Relaxed structures from a DFT study of a regular Hf-O bond near the interface of monoclinic HfO2(001) on amorphous SiO2

They can include metastable forms and reference structures, such as a clean host or a free molecule. Learned potentials proposed many of the starting structures, and made any amorphous part.

A reaction's end (H2Hf50O179Si39), relaxed in r2SCAN:
270
Lattice="11.4649 0 0 0.1224 11.5557 0 0 0 26.6217" pbc="T T T"
O 10.493 1.837 0.102
O 0.534 4.083 0.051
O 2.881 8.646 0.088
O 7.938 8.845 0.113
O 3.45 11.323 0.088
O 1.171 6.736 0.201
O 6.15 4.167 0.3
O 2.779 2.299 0.509
O 9.649 5.299 0.533
O 0.589 9.315 0.51
O 7.451 0.255 0.621
O 5.46 7.02 0.747
Hf 5.676 11.409 0.693
Hf 3.551 6.785 0.952
Hf 9.996 9.021 0.977
Hf 0.78 2.236 1.222
Hf 7.759 4.495 1.238
Hf 9.123 0.791 1.401
Hf 4.728 3.196 1.386
Hf 2.409 10.101 1.55
Hf 0.137 5.587 1.585
Hf 6.824 7.991 1.678
O 1.193 0.317 1.774
O 8.31 2.691 1.804
O 3.616 4.904 1.754
O 5.858 9.732 1.89
O 10.635 7.359 2
O 5.475 1.45 2.36
O 10.133 10.693 2.397
O 0.918 3.776 2.543
O 7.751 6.168 2.459
O 3.293 8.358 2.566
O 10.816 1.751 2.74
O 8.617 8.672 2.722
O 6.298 4.024 2.822
O 1.682 6.276 2.824
O 3.863 10.972 2.775
O 3.548 2.857 3.231
O 10.334 5.121 3.233
O 8.144 0.563 3.284
O 1.252 9.74 3.273
O 5.886 7.58 3.493
Hf 0.219 0.008 3.655
Hf 7.148 2.3 3.69
Hf 2.626 4.621 3.701
Hf 9.499 6.975 3.71
Hf 4.84 9.354 3.75
Hf 3.979 1.058 4.032
Hf 1.779 7.936 4.132
Hf 8.673 10.306 4.096
Hf 10.864 3.358 4.157
Hf 6.322 5.69 4.173
O 1.943 0.792 4.408
O 8.86 3.045 4.504
O 4.327 5.383 4.486
O 6.659 10.032 4.454
O 11.234 7.56 4.562
O 5.871 1.32 5.033
O 10.555 10.555 5.044
O 1.319 3.638 5.102
O 8.226 5.932 5.112
O 3.655 8.249 5.164
O 11.156 1.473 5.337
O 4.377 10.727 5.349
O 6.606 3.786 5.39
O 2.074 6.08 5.427
O 8.956 8.392 5.371
O 3.602 2.05 5.912
O 1.367 8.974 5.922
O 8.285 11.304 5.924
O 10.507 4.383 5.964
O 5.961 6.598 6.047
Hf 1.599 1.738 6.292
Hf 10.857 8.618 6.342
Hf 6.284 10.961 6.296
Hf 8.485 4.06 6.352
Hf 3.937 6.354 6.389
Hf 9.91 0.421 6.706
Hf 5.324 2.754 6.726
Hf 0.79 5.054 6.792
Hf 7.705 7.349 6.785
Hf 3.111 9.647 6.751
O 2.142 11.441 7.039
O 8.976 2.238 7.129
O 6.722 9.129 7.1
O 4.388 4.544 7.168
O 11.329 6.854 7.23
O 10.883 10.277 7.643
O 6.211 1.046 7.655
O 1.662 3.346 7.717
O 8.584 5.659 7.763
O 4.011 7.948 7.78
O 0.105 1.286 7.949
O 4.782 10.514 7.934
O 7.024 3.622 8.001
O 9.36 8.195 8.032
O 2.455 5.91 8.069
O 8.826 0.084 8.514
O 2.014 9.289 8.515
O 4.29 2.436 8.557
O 11.164 4.706 8.62
O 6.662 7.035 8.662
Hf 7.916 1.88 8.905
Hf 1.091 11.103 8.874
Hf 3.357 4.225 9.02
Hf 5.667 8.805 8.95
Hf 10.25 6.511 9.056
Hf 4.702 0.592 9.28
Hf 9.38 9.841 9.345
Hf 0.174 2.893 9.37
Hf 7.098 5.226 9.445
Hf 2.519 7.54 9.482
O 2.704 0.248 9.664
O 7.396 9.534 9.724
O 9.643 2.438 9.864
O 5.114 4.878 9.919
O 0.534 7.106 9.931
O 6.59 0.84 10.245
O 11.256 10.128 10.208
O 2.031 3.188 10.315
O 8.997 5.381 10.389
O 4.449 7.749 10.424
O 0.458 0.989 10.542
O 5.139 10.241 10.517
O 7.348 3.286 10.554
O 2.863 5.62 10.688
O 9.687 7.933 10.727
O 4.313 1.587 11.08
O 2.111 8.852 11.111
O 8.959 10.969 11.13
O 11.246 3.863 11.255
O 6.781 6.152 11.411
Hf 2.308 1.188 11.53
Hf 9.227 3.631 11.586
Hf 7.054 10.465 11.595
Hf 0.127 8.279 11.707
Hf 6.116 2.188 11.784
Hf 4.777 5.914 11.764
Hf 10.736 11.551 11.828
Hf 3.861 9.45 11.907
Hf 1.561 4.592 12.037
Hf 8.462 7.059 12.298
O 7.518 8.757 12.36
O 3.02 11.127 12.365
O 4.939 3.795 12.477
O 1.429 6.905 12.585
O 10.98 9.853 12.713
O 9.605 1.693 12.793
O 7.197 0.682 12.874
O 2.493 2.853 12.861
O 3.965 7.702 13.023
O 0.684 0.666 13.137
O 7.545 3.102 13.096
O 9.303 4.972 13.086
O 5.466 10.481 13.093
O 10.467 7.091 13.171
O 3.189 5.363 13.307
O 4.735 1.549 13.625
Si 3.949 3.043 13.555
O 0.432 4.781 13.641
Si 2.673 6.872 13.612
Si 8.218 1.73 13.656
H 6.302 4.962 13.855
Si 10.56 5.599 13.929
O 5.787 5.784 13.857
H 6.444 6.444 14.186
Si 5.019 0.008 14.254
O 1.575 9.825 14.269
O 8.065 6.999 14.354
Si 0.837 11.306 14.459
O 3.858 3.489 15.061
O 2.251 7.401 15.09
O 3.944 10.941 15.106
O 10.794 11.08 15.065
O 8.189 1.676 15.281
O 6.132 0.232 15.393
O 10.372 5.411 15.533
Si 1.559 8.798 15.541
O 8.918 9.21 15.547
O 1.562 0.431 15.686
Si 8.238 7.739 15.765
O 11.465 8.663 15.932
Si 10.329 9.834 16.003
Si 6.874 1.378 16.238
Si 2.899 11.1 16.313
O 5.98 2.735 16.42
O 6.765 7.86 16.406
Si 4.579 3.571 16.488
O 2.377 9.599 16.706
O 4.769 5.144 16.782
O 9.068 6.991 16.971
Si 10.262 5.905 17.067
O 3.51 2.96 17.521
O 0.183 6.592 17.544
O 10.229 10.374 17.506
O 3.424 0.306 17.57
O 4.57 7.707 17.644
O 7.187 0.787 17.71
Si 6.076 8.322 17.779
Si 4.205 6.145 17.927
O 6.306 9.909 17.859
O 2.628 5.987 18.128
O 10.002 4.752 18.223
Si 3.067 1.674 18.375
O 1.49 1.672 18.691
Si 7.014 11.084 18.72
Si 1.215 6.397 18.766
Si 10.05 10.603 19.081
O 6.654 7.706 19.179
O 4.985 5.669 19.26
O 8.45 10.685 19.377
O 10.71 0.395 19.488
O 1.359 7.757 19.609
O 3.965 1.732 19.7
Si 10.708 4.42 19.681
O 0.648 5.227 19.725
Si 0.373 1.486 19.855
O 10.748 9.39 19.907
O 5.927 11.377 19.877
O 11.025 2.868 19.953
Si 6.148 6.446 20.059
O 7.393 5.472 20.328
Si 0.735 8.944 20.485
O 1.807 10.172 20.452
Si 4.812 0.794 20.696
O 9.801 4.878 20.944
O 1.175 1.043 21.217
O 5.843 1.724 21.507
O 5.472 6.838 21.49
O 3.67 0.014 21.578
Si 8.332 5.026 21.566
Si 2.184 11.273 21.598
O 5.224 4.205 21.979
O 0.563 8.493 22.037
O 7.752 3.603 22.15
Si 6.249 3.011 22.372
Si 5.033 5.708 22.567
O 8.296 6.197 22.71
O 1.698 10.63 23.029
O 3.539 5.836 23.104
Si 0.742 9.338 23.406
O 6.06 2.483 23.901
O 5.997 5.827 23.863
O 10.762 9.8 23.944
Si 7.387 6.604 24.009
O 10.128 0.694 24.325
O 7.104 8.167 24.266
O 11.236 2.98 24.413
O 1.701 4.684 24.355
O 8.271 10.413 24.499
O 3.531 1.431 24.585
Si 3.212 5.179 24.559
O 1.336 8.41 24.589
O 10.699 5.495 24.756
Si 9.802 10.76 24.799
Si 4.807 2.433 24.901
O 4.134 3.891 24.929
Si 0.327 4.356 25.063
Si 11.091 1.606 25.203
O 8.135 6.023 25.33
Si 7.265 9.417 25.302
O 1.126 1.061 25.664
O 3.446 6.224 25.709
O 5.933 10.202 25.723
Si 9.684 6.214 25.783
Si 2.759 1.092 25.975
O 10.137 7.725 26.002
Si 1.381 8.22 26.19
O 5.217 1.833 26.37
O 9.974 10.764 26.417

A reaction's end (H2Hf50O179Si39), relaxed in r2SCAN:
270
Lattice="11.4649 0 0 0.1224 11.5557 0 0 0 26.6217" pbc="T T T"
O 0.522 4.069 0.033
O 10.479 1.829 0.083
O 2.873 8.629 0.078
O 7.927 8.851 0.104
O 3.432 11.303 0.07
O 1.158 6.718 0.186
O 6.117 4.148 0.268
O 2.757 2.28 0.485
O 9.649 5.277 0.54
O 0.577 9.299 0.49
O 7.437 0.249 0.598
O 5.452 7.003 0.721
Hf 5.66 11.402 0.679
Hf 3.544 6.77 0.937
Hf 9.984 9.011 0.962
Hf 0.764 2.221 1.206
Hf 7.729 4.487 1.202
Hf 9.106 0.784 1.382
Hf 4.704 3.18 1.365
Hf 2.393 10.086 1.536
Hf 0.127 5.57 1.574
O 3.596 4.889 1.734
Hf 6.811 7.981 1.658
O 1.177 0.302 1.757
O 8.291 2.687 1.777
O 5.838 9.718 1.866
O 10.626 7.348 1.983
O 5.458 1.436 2.34
O 7.734 6.154 2.433
O 10.116 10.682 2.379
O 0.903 3.758 2.527
O 3.277 8.342 2.551
O 10.799 1.737 2.723
O 8.602 8.659 2.694
O 6.277 4.011 2.788
O 1.669 6.26 2.813
O 3.847 10.958 2.756
O 3.526 2.839 3.208
O 10.327 5.109 3.225
O 8.124 0.553 3.257
O 1.234 9.725 3.256
O 5.866 7.566 3.462
Hf 0.323 11.549 3.64
Hf 7.129 2.29 3.662
Hf 2.607 4.605 3.688
Hf 9.483 6.96 3.687
Hf 4.821 9.339 3.73
Hf 3.961 1.044 4.013
Hf 10.85 3.343 4.142
Hf 6.303 5.676 4.144
Hf 1.762 7.921 4.118
Hf 8.656 10.293 4.073
O 1.927 0.772 4.391
O 6.642 10.016 4.431
O 8.844 3.025 4.483
O 4.309 5.364 4.463
O 11.218 7.54 4.546
O 5.854 1.308 5.01
O 10.537 10.537 5.027
O 1.302 3.622 5.088
O 8.207 5.915 5.085
O 3.637 8.236 5.146
O 11.14 1.452 5.322
O 8.936 8.381 5.326
O 4.36 10.713 5.329
O 6.587 3.773 5.353
O 2.058 6.065 5.413
O 3.584 2.037 5.888
O 10.491 4.366 5.947
O 1.349 8.961 5.906
O 8.266 11.297 5.893
O 5.936 6.597 6
Hf 1.582 1.72 6.273
Hf 8.468 4.037 6.324
Hf 10.833 8.602 6.319
Hf 6.267 10.949 6.271
Hf 3.92 6.342 6.369
Hf 9.892 0.391 6.695
Hf 5.308 2.745 6.7
Hf 7.68 7.34 6.745
Hf 3.091 9.632 6.735
Hf 0.771 5.039 6.782
O 2.132 11.43 7.031
O 8.973 2.217 7.113
O 4.382 4.534 7.149
O 6.711 9.13 7.084
O 11.316 6.841 7.218
O 6.193 1.03 7.635
O 10.874 10.255 7.63
O 1.65 3.322 7.702
O 8.564 5.647 7.732
O 3.989 7.936 7.763
O 0.09 1.269 7.936
O 7.009 3.586 7.946
O 4.764 10.504 7.915
O 9.327 8.183 7.961
O 2.446 5.889 8.055
O 8.787 0.044 8.488
O 4.27 2.423 8.53
O 1.998 9.278 8.502
O 11.151 4.675 8.598
O 6.614 7.015 8.579
Hf 7.881 1.835 8.857
Hf 5.646 8.79 8.923
Hf 1.074 11.088 8.864
Hf 3.361 4.222 9.011
Hf 10.217 6.503 9.037
Hf 4.671 0.58 9.262
Hf 0.187 2.877 9.336
Hf 9.358 9.774 9.34
Hf 7.101 5.221 9.385
Hf 2.49 7.521 9.474
O 2.682 0.246 9.665
O 9.639 2.385 9.847
O 7.368 9.477 9.752
O 5.11 4.854 9.896
O 0.53 7.035 9.909
O 6.553 0.819 10.232
O 11.235 10.12 10.192
O 2.015 3.199 10.305
O 9.028 5.255 10.328
O 4.434 7.745 10.421
O 0.443 0.984 10.536
O 7.329 3.248 10.494
O 5.106 10.238 10.49
O 9.681 7.934 10.583
O 2.857 5.625 10.688
O 4.288 1.62 11.058
O 2.05 8.829 11.088
O 8.936 10.958 11.109
O 6.816 6.197 11.192
O 11.239 3.864 11.255
Hf 2.279 1.225 11.522
Hf 9.238 3.57 11.455
Hf 11.484 8.217 11.649
Hf 7.017 10.49 11.562
Hf 4.824 5.972 11.725
Hf 6.084 2.216 11.753
Hf 10.729 11.493 11.812
Hf 3.78 9.484 11.872
Hf 1.55 4.628 12.032
O 2.979 11.165 12.362
O 4.97 3.85 12.492
O 7.547 8.859 12.5
O 1.35 6.879 12.591
Hf 8.074 7.051 12.649
O 10.951 9.789 12.7
O 7.159 0.693 12.834
O 9.608 1.631 12.759
O 2.503 2.905 12.848
O 7.597 3.092 13.034
O 10.315 6.941 13.035
O 0.655 0.669 13.131
O 3.852 7.828 13.053
O 5.425 10.519 13.053
O 9.24 4.804 13.342
O 3.221 5.436 13.314
O 6.135 6.363 13.385
Si 3.962 3.098 13.546
O 4.737 1.593 13.605
Si 8.222 1.691 13.599
Si 2.619 6.919 13.599
O 0.398 4.772 13.656
H 8.56 4.386 13.898
Si 10.578 5.63 14.016
Si 4.996 0.041 14.219
H 5.888 6.576 14.291
O 1.54 9.848 14.284
Si 0.808 11.328 14.463
O 8.321 6.99 14.647
O 10.75 11.092 15.033
O 3.842 3.509 15.063
O 2.171 7.404 15.091
O 3.907 11.01 15.076
O 8.177 1.687 15.227
O 6.119 0.239 15.361
O 10.446 5.48 15.628
Si 1.537 8.822 15.554
O 1.515 0.443 15.708
O 8.894 9.294 15.854
Si 8.344 7.763 16.028
O 11.446 8.71 15.988
Si 10.356 9.925 16.094
Si 6.87 1.383 16.2
Si 2.882 11.128 16.302
O 5.983 2.742 16.396
Si 4.585 3.582 16.479
O 6.834 7.769 16.58
O 2.397 9.614 16.695
O 4.78 5.165 16.753
Si 10.389 5.938 17.186
O 9.209 7.038 17.212
O 3.538 2.976 17.54
O 10.442 10.592 17.548
O 3.425 0.326 17.556
O 0.344 6.587 17.593
O 7.214 0.798 17.668
O 4.595 7.714 17.712
Si 6.091 8.346 17.878
O 6.334 9.931 17.853
Si 4.291 6.131 17.964
O 10.136 4.771 18.324
O 2.74 5.935 18.279
Si 3.102 1.681 18.392
Si 7.071 11.104 18.696
O 1.533 1.678 18.754
Si 1.331 6.429 18.858
Si 10.141 10.69 19.121
O 5.17 5.633 19.222
O 6.653 7.806 19.311
O 8.523 10.71 19.323
O 1.481 7.834 19.616
O 10.742 0.468 19.665
O 4.028 1.714 19.698
Si 10.808 4.474 19.807
O 0.714 5.334 19.87
O 10.828 9.433 19.888
O 6.006 11.384 19.876
Si 0.456 1.529 19.963
O 11.161 2.935 20.081
Si 6.216 6.472 20.112
O 7.493 5.549 20.394
Si 0.813 9.002 20.486
O 1.87 10.24 20.476
Si 4.889 0.794 20.699
O 9.867 4.902 21.051
O 1.288 1.092 21.306
O 5.928 1.732 21.491
O 5.459 6.818 21.508
O 3.764 0.02 21.61
Si 8.387 5.054 21.645
Si 2.273 11.299 21.652
O 5.24 4.189 21.963
O 0.615 8.528 22.026
O 7.778 3.63 22.194
Si 6.279 3.016 22.381
Si 5.028 5.679 22.573
O 8.323 6.205 22.803
O 3.528 5.808 23.088
O 1.773 10.628 23.064
Si 0.783 9.35 23.409
O 6.047 2.478 23.899
O 5.987 5.785 23.873
O 10.802 9.82 23.932
Si 7.357 6.585 24.065
O 10.098 0.693 24.31
O 1.662 4.708 24.334
O 7.054 8.144 24.293
O 11.232 2.965 24.392
Si 3.183 5.165 24.546
O 8.281 10.369 24.465
O 3.514 1.405 24.563
O 1.342 8.387 24.579
O 10.646 5.464 24.748
Si 9.802 10.748 24.781
Si 4.782 2.416 24.885
O 4.09 3.865 24.906
Si 0.3 4.347 25.049
Si 11.075 1.594 25.184
Si 7.255 9.415 25.294
O 8.087 6.009 25.404
O 1.106 1.036 25.64
O 3.436 6.209 25.693
O 5.928 10.215 25.696
Si 9.661 6.195 25.795
Si 2.739 1.069 25.953
O 10.114 7.709 25.986
Si 1.375 8.201 26.18
O 5.192 1.816 26.353
O 9.964 10.754 26.399

A reaction's end (H2Hf50O179Si39), relaxed in HSE06:
270
Lattice="11.4649 0 0 0.1224 11.5557 0 0 0 26.6217" pbc="T T T"
O 10.504 1.83 0.109
O 0.533 4.082 0.055
O 2.883 8.646 0.09
O 7.946 8.84 0.104
O 3.46 11.328 0.096
O 1.185 6.739 0.214
O 6.163 4.156 0.312
O 2.788 2.303 0.515
O 9.641 5.298 0.524
O 0.595 9.311 0.513
O 7.462 0.262 0.619
O 5.461 7.027 0.748
Hf 5.695 11.41 0.682
Hf 3.555 6.788 0.949
Hf 10.004 9.018 0.974
Hf 0.79 2.235 1.225
Hf 7.764 4.49 1.252
Hf 9.128 0.793 1.409
Hf 4.733 3.197 1.394
Hf 0.136 5.589 1.588
Hf 2.413 10.101 1.554
Hf 6.826 7.996 1.675
O 1.203 0.318 1.781
O 8.319 2.688 1.817
O 3.628 4.911 1.766
O 5.859 9.736 1.888
O 10.635 7.355 2.005
O 5.476 1.452 2.362
O 10.133 10.693 2.398
O 0.915 3.778 2.545
O 7.748 6.171 2.461
O 3.289 8.358 2.567
O 10.829 1.748 2.74
O 8.622 8.67 2.717
O 6.31 4.019 2.829
O 1.68 6.27 2.83
O 3.862 10.964 2.787
O 3.549 2.855 3.227
O 10.331 5.118 3.227
O 8.149 0.56 3.283
O 1.255 9.74 3.271
O 5.886 7.58 3.483
Hf 0.224 0.004 3.656
Hf 7.153 2.294 3.692
Hf 2.629 4.62 3.699
Hf 9.5 6.971 3.708
Hf 4.842 9.351 3.748
Hf 3.978 1.056 4.034
Hf 1.776 7.934 4.134
Hf 8.673 10.303 4.098
Hf 10.865 3.356 4.16
Hf 6.321 5.692 4.175
O 1.945 0.792 4.414
O 8.863 3.042 4.51
O 4.329 5.38 4.493
O 6.662 10.029 4.457
O 11.233 7.56 4.565
O 5.868 1.322 5.034
O 10.552 10.559 5.045
O 1.316 3.64 5.104
O 8.222 5.936 5.112
O 3.65 8.253 5.163
O 11.163 1.472 5.336
O 6.613 3.783 5.391
O 2.08 6.078 5.425
O 8.963 8.389 5.367
O 4.386 10.723 5.35
O 3.605 2.053 5.907
O 1.369 8.974 5.918
O 8.287 11.305 5.918
O 10.509 4.386 5.957
O 5.962 6.605 6.039
Hf 1.604 1.741 6.289
Hf 8.49 4.061 6.349
Hf 10.861 8.62 6.339
Hf 6.289 10.964 6.293
Hf 3.941 6.357 6.384
Hf 9.911 0.425 6.707
Hf 5.326 2.76 6.726
Hf 0.79 5.058 6.791
Hf 7.704 7.354 6.785
Hf 3.112 9.652 6.75
O 2.144 11.443 7.04
O 8.98 2.24 7.131
O 6.726 9.133 7.103
O 4.393 4.548 7.171
O 11.329 6.855 7.23
O 10.881 10.28 7.642
O 6.208 1.05 7.654
O 1.659 3.349 7.717
O 8.579 5.663 7.759
O 4.008 7.953 7.776
O 0.11 1.285 7.946
O 4.789 10.514 7.931
O 7.031 3.62 7.996
O 9.366 8.195 8.029
O 2.461 5.909 8.062
O 8.826 0.084 8.508
O 4.291 2.438 8.55
O 2.017 9.293 8.511
O 11.165 4.706 8.61
O 6.66 7.037 8.651
Hf 7.916 1.879 8.899
Hf 5.669 8.806 8.943
Hf 1.093 11.103 8.869
Hf 3.36 4.225 9.014
Hf 10.251 6.508 9.05
Hf 4.701 0.593 9.277
Hf 9.378 9.842 9.344
Hf 0.172 2.894 9.368
Hf 7.097 5.227 9.441
Hf 2.515 7.54 9.477
O 2.705 0.255 9.66
O 7.397 9.535 9.726
O 9.644 2.437 9.863
O 5.115 4.88 9.92
O 0.533 7.107 9.928
O 6.585 0.847 10.244
O 11.251 10.136 10.203
O 2.027 3.196 10.313
O 8.994 5.377 10.376
O 4.445 7.758 10.416
O 0.465 0.991 10.542
O 7.353 3.286 10.545
O 5.144 10.241 10.512
O 2.868 5.622 10.68
O 9.693 7.926 10.726
O 4.313 1.598 11.068
O 2.11 8.844 11.105
O 8.962 10.966 11.125
O 11.246 3.867 11.242
O 6.783 6.161 11.398
Hf 2.315 1.193 11.523
Hf 9.228 3.631 11.575
Hf 7.057 10.466 11.591
Hf 0.128 8.275 11.702
Hf 6.115 2.195 11.78
Hf 4.779 5.923 11.753
Hf 10.741 11.548 11.824
Hf 3.858 9.454 11.897
Hf 1.559 4.597 12.029
Hf 8.46 7.064 12.302
O 3.015 11.127 12.349
O 7.519 8.761 12.36
O 4.945 3.804 12.478
O 1.426 6.894 12.578
O 10.993 9.853 12.706
O 9.602 1.686 12.79
O 7.192 0.688 12.868
O 2.498 2.859 12.855
O 3.956 7.701 13.005
O 0.676 0.657 13.143
O 7.556 3.1 13.078
O 9.297 4.983 13.069
O 5.461 10.489 13.086
O 10.465 7.09 13.173
O 3.19 5.361 13.296
Si 3.95 3.056 13.549
O 4.741 1.562 13.607
Si 8.217 1.73 13.648
O 0.423 4.777 13.626
Si 2.673 6.869 13.6
O 5.789 5.805 13.844
H 6.266 4.966 13.859
Si 10.555 5.594 13.919
Si 5.02 0.023 14.238
H 6.463 6.445 14.175
O 1.577 9.82 14.269
O 8.054 6.998 14.358
Si 0.823 11.29 14.459
O 3.87 3.487 15.057
O 2.26 7.401 15.075
O 3.934 10.986 15.089
O 10.787 11.052 15.071
O 8.18 1.685 15.271
O 6.129 0.242 15.38
O 10.37 5.386 15.519
Si 1.58 8.797 15.538
O 8.944 9.17 15.575
O 1.537 0.413 15.692
Si 8.242 7.713 15.778
O 11.497 8.662 15.96
Si 10.345 9.813 16.024
Si 6.872 1.379 16.233
Si 2.894 11.105 16.3
O 5.976 2.731 16.431
O 6.776 7.859 16.423
Si 4.576 3.565 16.492
O 2.415 9.592 16.688
O 4.757 5.134 16.793
O 9.056 6.934 16.97
Si 10.258 5.86 17.058
O 3.502 2.95 17.514
O 0.172 6.553 17.538
O 10.24 10.36 17.521
O 3.405 0.306 17.564
O 4.575 7.697 17.646
O 7.187 0.775 17.696
Si 6.076 8.315 17.79
Si 4.197 6.141 17.933
O 6.303 9.9 17.877
O 2.621 5.994 18.135
O 10.008 4.704 18.209
Si 3.058 1.67 18.372
O 1.484 1.674 18.696
Si 7.016 11.083 18.718
Si 1.198 6.379 18.764
Si 10.05 10.6 19.091
O 6.648 7.696 19.187
O 4.972 5.665 19.264
O 8.451 10.69 19.375
O 10.709 0.391 19.489
O 1.317 7.738 19.608
O 3.958 1.721 19.693
Si 10.704 4.395 19.676
O 0.639 5.206 19.72
Si 0.374 1.473 19.861
O 10.736 9.394 19.931
O 5.937 11.39 19.875
O 11.027 2.852 19.974
Si 6.136 6.437 20.06
O 7.374 5.456 20.321
Si 0.721 8.928 20.495
O 1.806 10.141 20.455
Si 4.808 0.79 20.69
O 9.785 4.864 20.922
O 1.178 1.014 21.212
O 5.823 1.727 21.51
O 5.462 6.834 21.487
Si 8.321 5.015 21.551
Si 2.188 11.246 21.591
O 3.793 11.551 21.561
O 5.226 4.207 21.992
O 0.558 8.477 22.046
O 7.746 3.594 22.142
Si 6.244 3.007 22.373
Si 5.033 5.71 22.571
O 8.291 6.192 22.685
O 1.709 10.608 23.022
O 3.541 5.832 23.109
Si 0.747 9.327 23.407
O 6.061 2.475 23.9
O 6.002 5.848 23.856
O 10.774 9.802 23.944
Si 7.398 6.613 23.988
O 7.124 8.175 24.249
O 10.148 0.691 24.332
O 11.24 2.977 24.422
O 1.71 4.668 24.362
O 8.285 10.415 24.494
O 3.536 1.432 24.592
Si 3.217 5.172 24.561
O 1.338 8.408 24.596
O 10.715 5.494 24.76
Si 9.814 10.759 24.799
Si 4.811 2.432 24.901
O 4.145 3.89 24.925
Si 0.335 4.351 25.068
Si 11.103 1.605 25.212
O 8.154 6.031 25.299
Si 7.281 9.417 25.294
O 1.139 1.075 25.68
O 3.445 6.212 25.713
O 5.952 10.201 25.716
Si 9.691 6.211 25.776
Si 2.774 1.097 25.985
O 10.151 7.715 26.011
Si 1.385 8.218 26.195
O 5.215 1.833 26.371
O 9.98 10.757 26.415
